Relaxed structures: Fm-3m ScB12(100) on Cmcm ZrSi(010)

1 cell of ScB12(100) on 2 of ZrSi(010), with [01-1] along [101]; the film is strained by +1.7% and +1.4% in the plane and −0.9% along its normal. The learned potential PET-MAD placed the film on the substrate, for up to three pairs of terminations. DFT then relaxed up to 6 Å on each side of the interface, with the rest of the substrate held and the rest of the film rigid, and the same atoms of each slab alone.

The interface (36 B, 3 Sc, 12 Si and 12 Zr atoms), relaxed in r2SCAN+rVV10:
63
Lattice="3.7506 3.7628 0 -3.7506 3.7628 0 0 0 38.4" pbc="T T F"
Si -2.815 3.761 7.031
Si 0.936 3.761 7.031
Zr -0.939 1.88 7.543
Zr -0.939 5.642 7.543
Zr -2.813 3.762 9.729
Zr 0.937 3.762 9.729
Si -0.938 1.882 10.33
Si -0.938 5.645 10.33
Si 0.938 1.881 11.891
Si 0.938 5.644 11.891
Zr -0.938 3.763 12.563
Zr 2.813 3.763 12.563
Zr 0.938 1.881 14.641
Zr 0.938 5.644 14.641
Si -0.938 3.763 15.313
Si 2.813 3.763 15.313
Si -2.811 3.763 16.824
Si 0.94 3.762 16.916
Zr -0.933 1.88 17.53
Zr -0.933 5.644 17.53
Zr -2.808 3.764 19.499
Zr 0.951 3.764 19.741
Si -0.928 1.887 20.283
Si -0.927 5.64 20.283
B 0.956 1.598 21.421
B 0.956 5.911 21.419
B -3.639 3.753 21.918
B -1.941 3.753 21.915
B 0.961 2.813 22.647
B 0.961 4.693 22.645
B -0.528 3.752 22.932
B 2.45 3.752 22.932
B -0.29 2.445 24.062
B 2.213 2.443 24.06
B -0.28 5.064 24.06
B 2.204 5.064 24.059
Sc -2.793 3.76 24.302
B 0.962 2.444 25.286
B -0.291 3.755 25.299
B 2.212 3.754 25.295
B 0.963 5.047 25.296
B 0.959 1.254 26.508
B -1.525 3.747 26.511
B 3.449 3.743 26.502
B 0.962 6.236 26.503
B -1.453 2.482 27.725
B -0.378 6.253 27.726
B -0.272 1.256 27.764
Sc 0.959 3.733 27.758
B -1.561 5.029 27.765
B 0.96 6.171 28.851
B -1.526 3.707 28.999
B 3.45 3.706 29.005
B 0.961 1.21 29.062
B 0.96 4.912 30.006
B -0.342 3.737 30.292
B 2.268 3.743 30.297
B 0.961 2.293 30.418
Sc -2.785 3.644 31.128
B -0.58 2.325 31.226
B -1.249 6.089 31.222
B 0.063 5.084 31.472
B 1.853 5.087 31.474

The strained slab of Fm-3m ScB12(100) alone (36 B and 3 Sc atoms), relaxed in r2SCAN+rVV10:
39
Lattice="3.7506 3.7628 0 -3.7506 3.7628 0 0 0 23.04" pbc="T T F"
B -1.465 3.771 6.572
B -2.223 2.367 6.749
B -2.226 5.172 6.745
B -3.107 3.77 6.895
B 1.445 2.832 7.504
B 1.445 4.706 7.505
B -0.01 3.771 7.563
B 2.925 3.768 7.849
B -1.147 1.383 8.919
B 0.077 2.611 8.894
B 0.083 4.931 8.892
B -1.138 6.161 8.923
Sc -2.339 3.781 9.187
B 1.37 2.464 10.144
B 2.662 3.772 10.11
B 1.371 5.062 10.153
B 0.165 3.772 10.252
B -2.392 2.489 11.366
B -3.655 3.759 11.365
B -1.129 3.763 11.374
B -2.395 5.033 11.371
B 0.125 1.272 12.627
B -1.056 2.498 12.588
Sc 1.356 3.749 12.621
B -1.165 5.045 12.628
B 0.018 6.269 12.589
B -2.394 2.424 13.714
B -3.655 3.723 13.868
B -1.129 3.723 13.862
B -2.393 4.989 13.925
B 1.357 4.928 14.869
B 0.054 3.753 15.155
B 2.664 3.759 15.16
B 1.357 2.309 15.281
Sc -2.389 3.66 15.991
B -0.183 2.341 16.089
B -0.852 6.105 16.085
B 0.46 5.1 16.335
B 2.25 5.103 16.337

The interface (36 B, 3 Sc, 12 Si and 12 Zr atoms), relaxed in r2SCAN+rVV10:
63
Lattice="3.7506 3.7628 0 -3.7506 3.7628 0 0 0 38.4" pbc="T T F"
Si -2.815 3.761 7.013
Si 0.936 3.761 7.013
Zr -0.939 1.88 7.525
Zr -0.939 5.642 7.525
Zr -2.813 3.762 9.71
Zr 0.937 3.762 9.71
Si -0.938 1.882 10.312
Si -0.938 5.645 10.312
Si 0.938 1.881 11.873
Si 0.938 5.644 11.873
Zr -0.938 3.763 12.545
Zr 2.813 3.763 12.545
Zr 0.938 1.881 14.622
Zr 0.938 5.644 14.622
Si -0.938 3.763 15.295
Si 2.813 3.763 15.295
Si -2.813 3.763 16.846
Si 0.938 3.777 16.863
Zr -0.93 1.893 17.496
Zr -0.945 5.655 17.496
Zr -2.813 3.679 19.595
Zr 0.937 3.877 19.642
Si -0.749 1.869 20.261
Si -1.127 5.632 20.261
B -0.548 3.247 21.825
B 2.422 3.247 21.825
B -0.055 0.608 21.868
B -1.822 4.371 21.867
Sc 0.937 5.796 22.217
B 0.937 3.33 22.842
B -0.369 1.996 23.063
B -1.507 5.759 23.062
B -2.814 4.608 23.254
B 0.937 4.449 24.211
B -1.561 1.98 24.301
B -0.314 5.743 24.299
B -2.814 3.303 24.385
Sc 0.938 1.959 25.538
B -0.284 4.421 25.524
B 2.157 4.417 25.523
B -1.503 3.234 25.562
B -0.375 6.991 25.564
B -1.545 1.953 26.786
B -2.814 3.219 26.789
B 0.94 4.446 26.796
B -0.329 5.713 26.794
B -0.34 1.952 27.987
B 0.939 3.206 28
B -2.812 4.456 28
B -1.529 5.714 27.996
Sc 0.937 5.708 29.006
B -0.369 0.716 29.245
B -0.365 3.187 29.246
B 2.241 3.197 29.245
B -1.507 4.47 29.244
B 0.937 3.417 30.411
B -2.813 4.243 30.403
B 0.014 1.949 30.66
B 1.867 1.951 30.657
B 0.936 4.881 31.375
B 0.943 6.546 31.361
B -1.393 1.942 31.453
B -0.478 5.712 31.455

The strained slab of Fm-3m ScB12(100) alone (36 B and 3 Sc atoms), relaxed in r2SCAN+rVV10:
39
Lattice="3.7506 3.7628 0 -3.7506 3.7628 0 0 0 23.04" pbc="T T F"
B 0.041 3.298 6.699
B 1.832 3.299 6.699
B -1.289 4.319 6.952
B 3.163 4.319 6.951
Sc 0.937 5.643 7.011
B -2.814 4.282 7.745
B -0.391 1.968 7.869
B -1.485 5.732 7.867
B 0.937 3.112 8.175
B -2.813 3.233 9.112
B -1.574 1.954 9.166
B -0.301 5.716 9.162
B 0.937 4.388 9.299
B -1.589 3.28 10.402
B -0.389 4.491 10.446
B 2.262 4.486 10.445
B -0.289 7.037 10.402
Sc 0.938 1.991 10.499
B -1.545 1.996 11.669
B -2.814 3.262 11.672
B 0.94 4.489 11.678
B -0.329 5.756 11.677
B -0.34 1.994 12.87
B 0.939 3.249 12.882
B -2.812 4.498 12.883
B -1.529 5.756 12.878
Sc 0.937 5.75 13.889
B -0.369 0.758 14.127
B -0.366 3.23 14.129
B 2.241 3.24 14.128
B -1.507 4.513 14.126
B 0.937 3.46 15.294
B -2.813 4.285 15.285
B 0.014 1.992 15.543
B 1.866 1.994 15.539
B -2.808 2.826 16.244
B -1.393 1.985 16.336
B 0.936 4.923 16.258
B -0.478 5.755 16.338
